Relaxed structures: F-43m GaAs(110) on P21/c Ba3As14(010)

3 cells of GaAs(110) on 1 of Ba3As14(010), with [1-12] along [100]; the film is strained by +2.9% and −0.6% in the plane and −0.3% along its normal. The learned potential PET-MAD placed the film on the substrate, for up to three pairs of terminations. DFT then relaxed up to 6 Å on each side of the interface, with the rest of the substrate held and the rest of the film rigid, and the same atoms of each slab alone.

The interface (92 As, 12 Ba and 36 Ga atoms), relaxed in r2SCAN+rVV10:
140
Lattice="6.8782 0 0 -0.0321 10.0673 0 0 0 64.8" pbc="T T F"
As 1.077 8.619 6.603
As 2.746 7.128 7.55
As 1.454 5.113 7.982
As 6.264 8.39 8.226
Ba 1.793 0.874 8.759
As 6.52 6.113 9.147
As 2.905 8.13 9.796
As 0.6 8.009 10.45
As 6.079 1.896 10.498
Ba 3.466 5.042 10.624
As 3.862 1.777 11.34
As 0.4 3.762 11.624
As 0.667 1.395 12.476
Ba 4.742 8.783 12.658
As 5.676 4.774 13.076
As 4.279 2.815 13.513
As 2.549 6.353 13.557
As 6.004 1.319 14.327
As 0.823 7.849 14.372
As 2.221 9.808 14.809
Ba 1.319 3.749 15.227
As 4.092 6.428 15.409
As 3.797 8.79 16.284
As 0.427 6.801 16.546
As 4.18 3.163 17.313
Ba 0 0 17.363
As 2.666 6.904 17.412
As 6.419 3.266 18.18
As 3.049 1.278 18.441
As 2.754 3.639 19.317
Ba 5.527 6.318 19.499
As 4.625 0.26 19.916
As 6.023 2.218 20.353
As 0.842 8.748 20.398
As 4.297 3.714 21.168
As 2.567 7.252 21.212
As 1.17 5.293 21.65
Ba 2.104 1.285 22.067
As 6.177 8.673 22.249
As 6.472 6.311 23.125
As 2.964 8.3 23.386
As 6.121 1.871 24.154
Ba 3.423 5.034 24.203
As 0.725 8.197 24.253
As 3.882 1.768 25.02
As 0.374 3.756 25.282
As 0.669 1.394 26.157
Ba 4.742 8.783 26.339
As 5.676 4.774 26.757
As 4.279 2.815 27.194
As 2.549 6.353 27.239
As 6.004 1.319 28.009
As 0.823 7.849 28.053
As 2.221 9.808 28.49
Ba 1.229 3.828 28.945
As 4.089 6.383 29.082
As 3.81 8.739 29.947
As 0.423 6.883 30.261
As 3.761 2.523 30.817
Ba 6.849 0.13 30.964
As 2.67 6.876 31.083
As 5.907 3.288 31.57
As 3.005 0.735 32.391
As 2.243 3.042 32.704
Ba 5.471 6.37 33.17
As 4.958 0.295 33.725
As 5.798 2.586 33.907
As 3.743 3.946 34.315
As 1.902 0.992 35.917
As 6.856 4.65 35.937
As 4.362 7.727 35.992
Ga 4.171 0.129 36.173
Ga 2.178 3.418 36.237
Ga 6.53 6.908 36.714
As 5.564 1.17 37.965
Ga 5.668 3.681 37.957
Ga 1.012 0.383 38.052
As 3.348 4.463 38.113
Ga 3.343 6.929 38.078
As 1.115 7.974 38.224
Ga 4.48 0.333 40.023
As 6.77 4.489 40.029
As 2.166 1.168 40.067
Ga 2.192 3.634 40.093
Ga 6.751 6.977 40.109
As 4.467 7.879 40.053
Ga 1.05 0.301 42.05
As 5.633 1.163 42.051
Ga 5.625 3.657 42.05
As 3.329 4.518 42.051
Ga 3.321 7.013 42.05
As 1.026 7.874 42.051
Ga 4.489 0.301 44.042
As 2.194 1.163 44.042
Ga 2.186 3.657 44.042
As 6.768 4.518 44.042
Ga 6.761 7.013 44.042
As 4.465 7.874 44.042
Ga 1.05 0.301 46.034
As 5.633 1.163 46.034
Ga 5.625 3.657 46.034
As 3.329 4.518 46.034
Ga 3.321 7.013 46.034
As 1.026 7.874 46.034
Ga 4.489 0.301 48.025
As 2.194 1.163 48.025
Ga 2.186 3.657 48.025
As 6.768 4.518 48.025
Ga 6.761 7.013 48.025
As 4.465 7.874 48.025
Ga 1.05 0.301 50.017
As 5.633 1.163 50.017
Ga 5.625 3.657 50.017
As 3.329 4.518 50.017
Ga 3.321 7.013 50.017
As 1.026 7.874 50.017
Ga 4.489 0.301 52.008
As 2.194 1.163 52.009
Ga 2.186 3.657 52.008
As 6.768 4.518 52.009
Ga 6.761 7.013 52.008
As 4.465 7.874 52.009
Ga 1.041 0.288 53.984
As 5.614 1.145 54.013
Ga 5.616 3.644 53.984
As 3.311 4.501 54.013
Ga 3.313 7 53.984
As 1.008 7.857 54.013
As 2.202 1.166 55.978
As 6.777 4.522 55.978
As 4.473 7.877 55.978
Ga 4.5 0.305 56.068
Ga 2.197 3.661 56.068
Ga 6.772 7.017 56.068
Ga 0.722 0.062 57.548
Ga 5.297 3.418 57.548
Ga 2.994 6.773 57.548
As 5.482 1.065 58.206
As 3.179 4.421 58.206
As 0.875 7.776 58.206

The strained slab of F-43m GaAs(110) alone (36 As and 36 Ga atoms), relaxed in r2SCAN+rVV10:
72
Lattice="6.8782 0 0 -0.0321 10.0673 0 0 0 35.84" pbc="T T F"
As 2.046 1.065 6.755
As 6.62 4.42 6.754
As 4.317 7.776 6.754
Ga 4.158 0.058 7.416
Ga 1.854 3.414 7.416
Ga 6.43 6.77 7.416
Ga 1.066 0.302 8.887
Ga 5.64 3.657 8.887
Ga 3.337 7.013 8.887
As 5.644 1.166 8.974
As 3.34 4.522 8.974
As 1.037 7.878 8.974
As 2.175 1.145 10.933
As 6.75 4.5 10.933
As 4.447 7.856 10.933
Ga 4.482 0.285 10.967
Ga 2.178 3.641 10.967
Ga 6.753 6.996 10.967
Ga 1.048 0.295 12.94
As 5.631 1.156 12.94
Ga 5.623 3.651 12.94
As 3.327 4.512 12.94
Ga 3.32 7.007 12.94
As 1.024 7.868 12.94
Ga 4.487 0.295 14.932
As 2.192 1.156 14.932
Ga 2.184 3.651 14.932
As 6.766 4.512 14.932
Ga 6.759 7.007 14.932
As 4.463 7.868 14.932
Ga 1.048 0.295 16.923
As 5.631 1.156 16.923
Ga 5.623 3.651 16.923
As 3.327 4.512 16.923
Ga 3.32 7.007 16.923
As 1.024 7.868 16.923
Ga 4.487 0.295 18.915
As 2.192 1.156 18.915
Ga 2.184 3.651 18.915
As 6.766 4.512 18.915
Ga 6.759 7.007 18.915
As 4.463 7.868 18.915
Ga 1.048 0.295 20.906
As 5.631 1.156 20.907
Ga 5.623 3.651 20.906
As 3.327 4.512 20.907
Ga 3.32 7.007 20.906
As 1.024 7.868 20.907
Ga 4.487 0.295 22.898
As 2.192 1.156 22.898
Ga 2.184 3.651 22.898
As 6.766 4.512 22.898
Ga 6.759 7.007 22.898
As 4.463 7.868 22.898
Ga 1.04 0.282 24.874
As 5.612 1.139 24.902
Ga 5.614 3.638 24.874
As 3.309 4.494 24.902
Ga 3.311 6.993 24.874
As 1.006 7.85 24.902
As 2.2 1.159 26.868
As 6.775 4.515 26.868
As 4.471 7.871 26.868
Ga 4.498 0.299 26.958
Ga 2.195 3.655 26.958
Ga 6.77 7.011 26.958
Ga 0.72 0.056 28.438
Ga 5.295 3.411 28.438
Ga 2.992 6.767 28.438
As 5.48 1.058 29.096
As 3.177 4.414 29.096
As 0.873 7.77 29.096
